Relaxed surfaces of CsRu7As4Ta4Ge2 (I-4m2)

Miller indices refer to the conventional cell with roughly a = 4.2 Å, c = 37.5 Å. A slab's termination, or an adsorbate's site, needn't be the most stable one. Unless it was free, the lattice is the bulk crystal's, which may come from another functional.

A (001) slab with Cs beyond the crystal's formula (4 As, 2 Cs, 2 Ge, 7 Ru and 4 Ta atoms), relaxed in r2SCAN+rVV10:
19
Lattice="4.2131 0 0 0 4.2131 0 0 0 35.3039" pbc="T T F"
Cs 0 2.107 8.443
As 2.107 0 10.322
Ru 0 0 11.749
Ru 2.107 2.107 11.696
Ge 0 2.107 13.19
Ta 2.107 0 13.266
Ru 2.107 2.107 14.739
As 2.107 0 16.193
Ta 0 2.107 16.171
Ru 0 0 17.652
Ta 2.107 0 19.133
As 0 2.107 19.111
Ru 2.107 2.107 20.565
Ta 0 2.107 22.038
Ge 2.107 0 22.114
Ru 0 0 23.554
Ru 2.107 2.107 23.608
As 0 2.107 24.982
Cs 2.107 0 26.861

A (001) slab (8 As, 2 Cs, 4 Ge, 14 Ru and 8 Ta atoms), relaxed in r2SCAN+rVV10:
36
Lattice="5.9583 0 0 0 5.9583 0 0 0 35.3039" pbc="T T F"
Cs 1.49 1.49 8.493
As 4.469 1.49 10.389
As 1.49 4.469 10.388
Ru 3.004 3.005 11.747
Ru 5.927 3.011 11.671
Ru 3.011 5.927 11.671
Ru 5.933 5.933 11.747
Ge 1.49 1.49 13.163
Ge 4.469 4.469 13.226
Ta 4.469 1.49 13.286
Ta 1.49 4.469 13.285
Ru 2.975 0.004 14.734
Ru 0.005 2.975 14.734
Ta 1.49 1.49 16.169
As 4.469 1.49 16.195
As 1.49 4.469 16.196
Ta 4.469 4.469 16.172
Ru 5.957 0 17.652
Ru 2.98 2.979 17.652
As 1.49 1.49 19.108
Ta 4.469 1.49 19.132
Ta 1.49 4.469 19.135
As 4.469 4.469 19.109
Ru 0.005 2.984 20.57
Ru 2.975 5.954 20.57
Ta 1.49 1.49 22.019
Ta 4.469 4.469 22.018
Ge 4.469 1.49 22.078
Ge 1.49 4.469 22.14
Ru 3.011 0.032 23.633
Ru 5.933 0.025 23.557
Ru 5.927 2.947 23.633
Ru 3.004 2.954 23.557
As 1.49 1.49 24.916
As 4.469 4.469 24.915
Cs 1.49 4.469 26.811
